Relaxed point defects in YHf3N4 (P63/mmc)

Each is one defect in a periodic cell, named by the atoms that it adds and removes. Nearby atoms may have rearranged, and its site needn't be the most stable one. Unless it was free, the lattice is the bulk crystal's, which may come from another functional.

Os in place of one Y atom (Hf42N56OsY13), relaxed in r2SCAN:
112
Lattice="6.4849 5.6161 0 1.6212 -8.4242 0 -14.5911 -8.4242 -21.4892" pbc="T T T"
Hf -11.328 -14.038 -21.48
Hf -12.969 -11.222 -21.486
Hf -9.725 -11.235 -21.478
Hf -11.344 -8.416 -21.485
Hf -8.106 -8.405 -21.463
Hf -9.718 -5.625 -21.481
Hf -8.093 -2.806 -21.464
N -11.347 -12.162 -20.189
N -8.089 -12.134 -20.184
N -12.967 -9.355 -20.178
N -9.706 -9.371 -20.175
N -6.503 -9.366 -20.168
N -11.333 -6.557 -20.182
N -8.092 -6.548 -20.168
Hf -9.694 -13.092 -18.897
Hf -11.359 -10.299 -18.874
Hf -4.86 -10.265 -18.872
Hf -9.742 -7.482 -18.872
Hf -6.451 -7.501 -18.874
Hf -8.104 -4.7 -18.872
Hf -8.086 -10.282 -18.773
N -9.767 -11.256 -17.685
N -6.455 -11.227 -17.66
N -11.371 -8.417 -17.669
N -8.088 -8.404 -17.655
N -4.795 -8.386 -17.75
N -9.728 -5.63 -17.669
N -6.488 -5.633 -17.662
Y -8.141 -12.179 -16.117
Os -7.047 -9.682 -16.115
Y -9.762 -9.388 -16.118
Y -3.324 -9.348 -16.116
Y -8.096 -6.602 -16.118
Y -4.9 -6.642 -16.118
Y -6.522 -3.717 -16.117
N -6.456 -11.227 -14.576
N -8.092 -8.406 -14.577
N -9.727 -5.633 -14.568
N -6.487 -5.633 -14.573
N -4.887 -2.8 -14.564
N -4.794 -8.387 -14.485
N -3.283 -5.64 -14.549
Hf -8.084 -10.285 -13.463
Hf -4.859 -10.265 -13.36
Hf -6.452 -7.501 -13.363
Hf -8.105 -4.7 -13.362
Hf -4.875 -4.683 -13.359
Hf -3.256 -1.864 -13.36
Hf -3.208 -7.475 -13.339
N -6.503 -9.366 -12.065
N -3.228 -9.364 -12.053
N -3.222 -3.756 -12.06
N -6.481 -3.738 -12.057
N -1.605 -0.931 -12.066
N -4.861 -6.547 -12.043
N -1.605 -6.516 -12.05
Hf -4.842 -8.422 -10.754
Hf -1.611 -8.435 -10.754
Hf -6.485 -5.603 -10.75
Hf -3.239 -5.616 -10.756
Hf 0.013 -5.615 -10.769
Hf -1.622 -2.79 -10.773
Hf -4.859 -2.802 -10.749
N -4.864 -10.291 -9.451
N 0.003 -7.48 -9.451
N -4.854 -4.679 -9.456
N -1.611 -4.67 -9.465
N 0.009 -1.874 -9.458
N -3.23 -7.476 -9.448
N -3.233 -1.873 -9.447
Hf -3.235 -9.354 -8.136
Hf -1.613 -6.55 -8.127
Hf -4.861 -6.545 -8.126
Hf 1.631 -6.547 -8.13
Hf -3.238 -3.74 -8.131
Hf 0.006 -3.742 -8.123
Hf -1.616 -0.93 -8.129
N -1.615 -8.42 -6.944
N -3.238 -5.611 -6.947
N 0.005 -5.61 -6.948
N 3.25 -5.61 -6.943
N -1.615 -2.802 -6.949
N 1.627 -2.804 -6.949
N 0.002 0.004 -6.943
Y 0.005 -7.481 -5.374
Y -1.616 -4.673 -5.37
Y 1.627 -4.674 -5.371
Y -3.238 -1.868 -5.372
Y 0.007 -1.867 -5.369
Y 3.249 -1.866 -5.375
Y 1.626 0.941 -5.372
N 0.006 -5.61 -3.795
N 3.247 -5.612 -3.8
N -1.616 -2.801 -3.799
N 1.625 -2.803 -3.801
N 4.87 -2.804 -3.796
N 0.004 0.005 -3.796
N 3.249 0.006 -3.801
Hf 1.628 -6.547 -2.621
Hf 0.006 -3.737 -2.614
Hf 3.247 -3.739 -2.615
Hf -1.612 -0.934 -2.616
Hf 1.633 -0.931 -2.616
Hf 4.87 -0.93 -2.616
Hf 3.25 1.88 -2.608
N 1.632 -4.683 -1.286
N 4.879 -4.667 -1.297
N 0.003 -1.86 -1.293
N 3.253 -1.867 -1.289
N 6.496 -1.862 -1.28
N 1.622 0.939 -1.293
N 4.872 0.934 -1.297

Os in place of one Hf atom (Hf41N56OsY14), relaxed in r2SCAN:
112
Lattice="6.4849 5.6161 0 1.6212 -8.4242 0 -14.5911 -8.4242 -21.4892" pbc="T T T"
N -11.35 -12.169 -20.198
N -8.115 -12.175 -20.215
N -12.961 -9.364 -20.217
N -9.735 -9.361 -20.206
N -6.487 -9.35 -20.216
N -8.098 -6.561 -20.208
N -11.346 -6.544 -20.206
Hf -9.762 -13.133 -18.85
Hf -11.306 -10.315 -18.851
Hf -8.094 -10.304 -18.911
Hf -4.873 -10.304 -18.911
Hf -9.728 -7.489 -18.885
Hf -8.105 -4.667 -18.911
Hf -6.488 -7.444 -18.85
N -9.706 -11.235 -17.696
N -6.482 -11.232 -17.713
N -11.359 -8.427 -17.704
N -8.097 -8.434 -17.705
N -4.872 -8.439 -17.696
N -9.719 -5.606 -17.705
N -6.49 -5.6 -17.695
Y -8.107 -12.166 -16.138
Y -9.723 -9.355 -16.123
Y -6.48 -9.362 -16.138
Y -3.235 -9.363 -16.123
Y -8.108 -6.556 -16.123
Y -4.861 -6.553 -16.126
Y -6.482 -3.746 -16.138
N -6.482 -11.233 -14.555
N -8.102 -8.426 -14.558
N -4.86 -8.426 -14.552
N -9.724 -5.614 -14.556
N -6.485 -5.616 -14.552
N -3.241 -5.616 -14.553
N -4.864 -2.811 -14.557
Hf -8.102 -10.295 -13.369
Hf -4.863 -10.296 -13.367
Hf -6.485 -7.491 -13.368
Hf -3.237 -7.488 -13.365
Hf -8.106 -4.677 -13.368
Hf -4.861 -4.678 -13.367
Hf -3.241 -1.873 -13.365
N -6.482 -9.361 -12.042
N -3.242 -9.359 -12.045
N -4.865 -6.551 -12.046
N -1.62 -6.552 -12.042
N -6.486 -3.747 -12.042
N -3.243 -3.744 -12.044
N -1.619 -0.934 -12.044
Hf -4.86 -8.421 -10.744
Hf -1.62 -8.429 -10.744
Hf -6.482 -5.617 -10.743
Hf -3.242 -5.616 -10.745
Hf -0.003 -5.615 -10.747
Hf -4.865 -2.804 -10.745
Hf -1.625 -2.811 -10.745
N -4.866 -10.298 -9.446
N -3.242 -7.488 -9.446
N 0.001 -7.485 -9.447
N -4.865 -4.681 -9.447
N -1.62 -4.681 -9.443
N -3.243 -1.873 -9.444
N -0.003 -1.872 -9.448
Hf -3.243 -9.359 -8.124
Hf -1.624 -6.555 -8.123
Hf 1.621 -6.555 -8.121
Hf -3.248 -3.744 -8.124
Hf 0 -3.741 -8.122
Hf -1.622 -0.936 -8.122
Hf 1.617 -0.937 -8.12
N -1.621 -8.422 -6.932
N -3.244 -5.616 -6.936
N 0 -5.616 -6.937
N 3.239 -5.618 -6.933
N -1.625 -2.807 -6.937
N 1.617 -2.807 -6.932
N -0.003 0.001 -6.935
Y -0.003 -7.486 -5.351
Y -1.624 -4.68 -5.363
Y 1.623 -4.676 -5.366
Y -3.25 -1.869 -5.367
Y -0.005 -1.87 -5.352
Y 3.238 -1.878 -5.367
Y 1.622 0.934 -5.351
N 0.005 -5.632 -3.795
N 3.234 -5.626 -3.784
N -1.613 -2.793 -3.793
N 1.612 -2.799 -3.784
N 4.874 -2.806 -3.785
N -0.003 0 -3.776
N 3.222 0.003 -3.793
Hf 1.62 -6.566 -2.579
Hf 0.003 -3.788 -2.64
Hf 3.243 -3.744 -2.605
Hf -1.612 -0.928 -2.578
Hf 1.609 -0.929 -2.578
Hf 4.821 -0.917 -2.638
Hf 3.277 1.9 -2.639
N 1.614 -4.671 -1.282
N 4.861 -4.688 -1.284
N 0.002 -1.882 -1.274
N 3.25 -1.871 -1.284
N 6.476 -1.868 -1.272
N 1.63 0.943 -1.274
N 4.865 0.937 -1.291
Hf 3.244 -5.626 0.001
Hf 1.612 -2.803 0.001
Hf 4.871 -2.803 0
Os 0 0 0
Hf 3.235 -0.005 0
Hf 6.494 -0.005 -0.001
Hf 4.862 2.818 -0.001

Os in place of one N atom (Hf42N55OsY14), relaxed in r2SCAN:
112
Lattice="6.4849 5.6161 0 1.6212 -8.4242 0 -14.5911 -8.4242 -21.4892" pbc="T T T"
N -8.139 -12.226 -20.187
N -11.31 -12.108 -20.195
N -12.938 -9.428 -20.197
N -9.8 -9.354 -20.193
Os -6.486 -9.363 -20.24
N -11.284 -6.556 -20.188
N -8.135 -6.492 -20.19
Hf -9.741 -13.123 -18.864
Hf -11.349 -10.297 -18.863
Hf -9.707 -7.492 -18.86
Hf -8.119 -4.658 -18.86
Hf -8.178 -10.335 -18.743
Hf -6.486 -7.408 -18.746
Hf -6.415 -1.908 -18.743
N -9.723 -5.615 -17.654
N -9.766 -11.266 -17.62
N -6.483 -11.278 -17.594
N -11.3 -8.442 -17.621
N -8.143 -8.397 -17.591
N -4.821 -8.404 -17.591
N -6.493 -5.565 -17.622
Y -8.106 -12.174 -16.069
Y -9.724 -9.363 -16.064
Y -6.485 -9.359 -16.084
Y -3.231 -9.358 -16.069
Y -4.866 -6.553 -16.063
Y -8.114 -6.547 -16.07
Y -6.48 -3.741 -16.065
N -6.486 -11.237 -14.512
N -8.108 -8.42 -14.512
N -4.857 -8.422 -14.512
N -9.726 -5.616 -14.52
N -6.486 -5.612 -14.517
N -3.244 -5.621 -14.516
N -4.859 -2.807 -14.516
Hf -4.864 -10.293 -13.343
Hf -6.486 -7.49 -13.339
Hf -3.239 -7.488 -13.332
Hf -8.108 -4.682 -13.332
Hf -4.863 -4.679 -13.334
Hf -1.618 -4.678 -13.34
Hf -3.244 -1.87 -13.33
N -6.486 -9.362 -12.023
N -3.244 -9.362 -12.019
N -4.869 -6.551 -12.017
N -1.626 -6.549 -12.017
N -6.482 -3.741 -12.017
N -3.24 -3.747 -12.018
N -1.614 -0.934 -12.019
Hf -4.863 -8.426 -10.739
Hf -1.62 -8.426 -10.734
Hf -6.487 -5.615 -10.731
Hf -3.242 -5.616 -10.737
Hf 0.001 -5.616 -10.738
Hf -4.861 -2.806 -10.732
Hf -1.624 -2.806 -10.738
N -4.865 -10.294 -9.452
N -3.244 -7.488 -9.451
N -0.002 -7.489 -9.451
N -4.863 -4.682 -9.453
N -1.622 -4.681 -9.451
N 0.002 -1.873 -9.452
N -3.243 -1.871 -9.449
Hf -3.244 -9.362 -8.133
Hf -4.867 -6.551 -8.13
Hf -1.619 -6.553 -8.131
Hf 1.621 -6.553 -8.137
Hf -3.245 -3.743 -8.133
Hf -0.003 -3.745 -8.133
Hf -1.623 -0.937 -8.134
N -1.624 -8.423 -6.956
N -3.245 -5.618 -6.957
N -0.004 -5.617 -6.951
N 3.242 -5.614 -6.952
N -1.622 -2.809 -6.956
N 1.621 -2.808 -6.957
N 0 0 -6.952
Y 0.006 -7.491 -5.403
Y -1.623 -4.679 -5.405
Y 1.614 -4.685 -5.405
Y -3.245 -1.872 -5.406
Y -0.002 -1.874 -5.405
Y 3.24 -1.871 -5.404
Y 1.618 0.943 -5.402
N -1.623 -2.808 -3.865
N 1.626 -2.811 -3.855
N 4.863 -2.802 -3.857
N 3.238 -0.003 -3.855
N -0.004 -5.626 -3.847
N 3.235 -5.61 -3.848
N 0.006 0 -3.846
Hf 0.006 -3.739 -2.673
Hf 3.233 -3.743 -2.669
Hf -1.629 -0.933 -2.671
Hf 1.628 -0.928 -2.667
Hf 4.867 -0.947 -2.666
Hf 3.243 1.862 -2.673
Hf 1.623 -6.552 -2.611
N 1.624 -4.639 -1.384
N 4.912 -4.637 -1.363
N 0.014 -1.938 -1.364
N 6.448 -1.889 -1.387
N 1.657 0.913 -1.387
N 4.802 0.956 -1.363
N 3.242 -1.873 -1.311
Hf 3.371 -5.541 -0.104
Hf 0.001 -0.153 -0.106
Hf 6.356 0.071 -0.108
Hf 1.639 -2.863 -0.005
Hf 4.907 -2.768 0
Hf 3.193 0.018 -0.005
Hf 4.865 2.809 -0.015
